Relaxed structures from a DFT study of O3 adsorbed on Ru(0001) precovered with 1.9 (EtCp) per nm²

They can include metastable forms and reference structures, such as a clean host or a free molecule. Learned potentials proposed many of the starting structures, and made any amorphous part.

A slab (C21H27O3Ru100), relaxed in rev-vdW-DF2 with the first 50 atoms held:
151
Lattice="13.5531 0 0 -6.7765 11.7373 0 0 0 25" pbc="T T F"
Ru 0 1.565 6
Ru 2.711 1.565 6
Ru 5.421 1.565 6
Ru 8.132 1.565 6
Ru 10.842 1.565 6
Ru -1.355 3.912 6
Ru 1.355 3.912 6
Ru 4.066 3.912 6
Ru 6.777 3.912 6
Ru 9.487 3.912 6
Ru -2.711 6.26 6
Ru 0 6.26 6
Ru 2.711 6.26 6
Ru 5.421 6.26 6
Ru 8.132 6.26 6
Ru -4.066 8.607 6
Ru -1.355 8.607 6
Ru 1.355 8.607 6
Ru 4.066 8.607 6
Ru 6.776 8.607 6
Ru -5.421 10.955 6
Ru -2.711 10.955 6
Ru 0 10.955 6
Ru 2.711 10.955 6
Ru 5.421 10.955 6
Ru 1.355 0.782 8.138
Ru 4.066 0.782 8.138
Ru 6.777 0.782 8.138
Ru 9.487 0.782 8.138
Ru 12.198 0.782 8.138
Ru 0 3.13 8.138
Ru 2.711 3.13 8.138
Ru 5.421 3.13 8.138
Ru 8.132 3.13 8.138
Ru 10.843 3.13 8.138
Ru -1.355 5.477 8.138
Ru 1.355 5.477 8.138
Ru 4.066 5.477 8.138
Ru 6.777 5.477 8.138
Ru 9.487 5.477 8.138
Ru -2.711 7.825 8.138
Ru 0 7.825 8.138
Ru 2.711 7.825 8.138
Ru 5.421 7.825 8.138
Ru 8.132 7.825 8.138
Ru -4.066 10.172 8.138
Ru -1.355 10.172 8.138
Ru 1.355 10.172 8.138
Ru 4.066 10.172 8.138
Ru 6.777 10.172 8.138
Ru -0.008 1.564 10.241
Ru 2.713 1.558 10.249
Ru 5.424 1.572 10.279
Ru 8.131 1.574 10.267
Ru 10.84 1.571 10.278
Ru -1.348 3.916 10.28
Ru 1.357 3.908 10.288
Ru 4.067 3.915 10.28
Ru 6.777 3.911 10.274
Ru 9.482 3.91 10.26
Ru -2.707 6.262 10.272
Ru 0.002 6.267 10.293
Ru 2.713 6.262 10.28
Ru 5.413 6.267 10.282
Ru 8.13 6.266 10.272
Ru -4.066 8.604 10.277
Ru -1.362 8.614 10.268
Ru 1.355 8.608 10.254
Ru 4.075 8.61 10.263
Ru 6.776 8.606 10.283
Ru 2.71 10.949 10.28
Ru -5.42 10.954 10.267
Ru -2.713 10.959 10.285
Ru -0.002 10.954 10.273
Ru 5.421 10.958 10.283
Ru 1.357 0.767 12.346
Ru 4.105 0.773 12.336
Ru 6.75 0.797 12.327
Ru 9.511 0.766 12.316
Ru 12.172 0.761 12.328
Ru 5.423 3.118 12.328
Ru -1.344 5.495 12.326
Ru 1.357 5.466 12.324
Ru 4.079 5.49 12.323
Ru 9.485 5.508 12.339
Ru -2.723 7.844 12.333
Ru 5.435 7.833 12.337
Ru 8.128 7.868 12.329
Ru -4.055 10.142 12.332
Ru 6.769 10.149 12.334
Ru -1.404 10.19 12.341
Ru 1.353 10.196 12.34
Ru 4.121 10.187 12.337
Ru 0.016 3.127 12.394
Ru 2.738 3.132 12.404
Ru 8.124 3.104 12.393
Ru 10.816 3.141 12.395
Ru 6.733 5.504 12.356
Ru -0.005 7.818 12.387
Ru 2.722 7.818 12.403
H 6.477 5.72 14.306
C 0.265 1.947 14.438
C 0.208 9.13 14.439
C 1.452 1.075 14.468
C 2.603 1.998 14.455
C 10.125 2.956 14.518
C 8.649 3.059 14.548
C 0.663 3.333 14.502
C 2.142 3.36 14.514
C 10.653 4.292 14.462
C 9.534 5.239 14.479
C 0.583 7.739 14.511
C 2.061 7.691 14.525
C 2.542 9.046 14.465
C 1.403 9.978 14.469
C 8.307 4.457 14.56
H -0.705 1.585 14.795
H 3.587 1.683 14.818
H 5.73 3.293 14.825
H -1.913 4.573 14.835
H 3.536 9.348 14.811
H -0.773 9.501 14.761
H 7.332 0.134 14.991
H 9.107 0.102 14.978
H 10.651 2.123 14.986
H 8.023 2.304 15.021
H 0.086 4.112 15.01
H 2.69 4.164 15.005
H 9.622 6.21 14.971
H 2.6 6.883 15.02
H -0.026 6.976 15.007
C 7.016 5.038 15.056
H -6.19 10.955 15.111
H -4.425 10.956 15.071
C 1.435 11.257 15.271
C -5.303 11.574 15.34
C 5.999 4.045 15.595
H 7.269 5.793 15.825
H 5.074 4.558 15.896
O -0.848 5.597 16.411
H 6.394 3.505 16.469
O 1.368 5.494 16.742
C 1.509 0.179 16.836
C 1.443 11.011 16.786
H 0.629 0.773 17.127
H 2.404 0.767 17.089
H 2.323 10.422 17.085
H 0.546 10.455 17.1
H 8.243 0.225 17.339
O 0.168 5.571 17.28
H -5.257 11.001 17.445

A slab (C21H27O3Ru100, net moment 0.6 μB), relaxed in rev-vdW-DF2 with the first 50 atoms held:
151
Lattice="13.5531 0 0 -6.7765 11.7373 0 0 0 25" pbc="T T F"
Ru 0 1.565 6
Ru 2.711 1.565 6
Ru 5.421 1.565 6
Ru 8.132 1.565 6
Ru 10.842 1.565 6
Ru -1.355 3.912 6
Ru 1.355 3.912 6
Ru 4.066 3.912 6
Ru 6.777 3.912 6
Ru 9.487 3.912 6
Ru -2.711 6.26 6
Ru 0 6.26 6
Ru 2.711 6.26 6
Ru 5.421 6.26 6
Ru 8.132 6.26 6
Ru -4.066 8.607 6
Ru -1.355 8.607 6
Ru 1.355 8.607 6
Ru 4.066 8.607 6
Ru 6.776 8.607 6
Ru -5.421 10.955 6
Ru -2.711 10.955 6
Ru 0 10.955 6
Ru 2.711 10.955 6
Ru 5.421 10.955 6
Ru 1.355 0.782 8.138
Ru 4.066 0.782 8.138
Ru 6.777 0.782 8.138
Ru 9.487 0.782 8.138
Ru 12.198 0.782 8.138
Ru 0 3.13 8.138
Ru 2.711 3.13 8.138
Ru 5.421 3.13 8.138
Ru 8.132 3.13 8.138
Ru 10.843 3.13 8.138
Ru -1.355 5.477 8.138
Ru 1.355 5.477 8.138
Ru 4.066 5.477 8.138
Ru 6.777 5.477 8.138
Ru 9.487 5.477 8.138
Ru -2.711 7.825 8.138
Ru 0 7.825 8.138
Ru 2.711 7.825 8.138
Ru 5.421 7.825 8.138
Ru 8.132 7.825 8.138
Ru -4.066 10.172 8.138
Ru -1.355 10.172 8.138
Ru 1.355 10.172 8.138
Ru 4.066 10.172 8.138
Ru 6.777 10.172 8.138
Ru -0.007 1.563 10.24
Ru 2.713 1.558 10.249
Ru 5.425 1.571 10.279
Ru 8.13 1.575 10.267
Ru 10.84 1.571 10.28
Ru -1.348 3.917 10.28
Ru 1.358 3.908 10.288
Ru 4.067 3.915 10.28
Ru 6.777 3.91 10.273
Ru 9.482 3.91 10.259
Ru -2.706 6.263 10.273
Ru 0.002 6.267 10.293
Ru 2.713 6.262 10.28
Ru 5.414 6.267 10.283
Ru 8.129 6.265 10.273
Ru -4.065 8.604 10.277
Ru -1.362 8.614 10.268
Ru 1.355 8.608 10.254
Ru 4.075 8.61 10.262
Ru 6.776 8.606 10.283
Ru 2.709 10.949 10.28
Ru -5.42 10.954 10.267
Ru -2.712 10.959 10.285
Ru -0.002 10.955 10.273
Ru 5.421 10.957 10.283
Ru 1.357 0.766 12.346
Ru 4.105 0.773 12.336
Ru 6.751 0.798 12.328
Ru 9.509 0.765 12.317
Ru 12.171 0.76 12.328
Ru 5.424 3.118 12.329
Ru -1.343 5.495 12.329
Ru 1.357 5.466 12.324
Ru 4.08 5.49 12.323
Ru 9.483 5.509 12.337
Ru -2.723 7.846 12.333
Ru 5.436 7.832 12.337
Ru 8.127 7.866 12.328
Ru -4.055 10.142 12.332
Ru 6.769 10.149 12.334
Ru -1.403 10.191 12.341
Ru 1.353 10.196 12.341
Ru 4.121 10.186 12.337
Ru 0.017 3.125 12.39
Ru 2.738 3.131 12.404
Ru 8.127 3.104 12.399
Ru 10.817 3.137 12.387
Ru 6.731 5.503 12.355
Ru -0.005 7.818 12.386
Ru 2.722 7.818 12.402
H 6.463 5.678 14.328
C 0.27 1.923 14.433
C 10.653 4.358 14.446
C 0.215 9.137 14.44
C 1.465 1.063 14.468
C 2.606 1.999 14.459
C 10.171 3.003 14.511
C 0.652 3.313 14.501
C 2.13 3.355 14.515
C 9.508 5.267 14.477
C 0.582 7.744 14.511
C 2.059 7.688 14.525
C 2.548 9.039 14.465
C 1.414 9.978 14.47
C 8.691 3.063 14.556
C 8.306 4.447 14.569
H -0.697 1.548 14.785
H 3.594 1.696 14.823
H 5.746 3.234 14.808
H -1.914 4.67 14.803
H 3.543 9.336 14.813
H -0.764 9.513 14.761
H 7.354 0.137 15.002
H 9.13 0.098 14.975
H 10.724 2.197 14.995
H 8.09 2.288 15.03
H 0.067 4.084 15.014
H 2.668 4.167 15.005
H 9.571 6.244 14.962
H 2.591 6.875 15.019
H -0.029 6.983 15.011
C 7.004 4.997 15.073
H -6.165 10.938 15.11
H -4.4 10.95 15.071
C 1.457 11.256 15.274
C -5.281 11.562 15.339
C 6.001 3.978 15.592
H 5.069 4.473 15.901
H 7.243 5.74 15.857
O -0.823 5.58 16.382
H 6.405 3.429 16.456
O 1.401 5.486 16.719
C 1.528 0.167 16.835
C 1.476 11.005 16.788
H 0.646 0.757 17.127
H 2.421 0.758 17.088
H 0.581 10.45 17.106
H 2.358 10.414 17.079
H 8.282 0.218 17.343
O 0.197 5.558 17.258
H -5.234 10.989 17.444
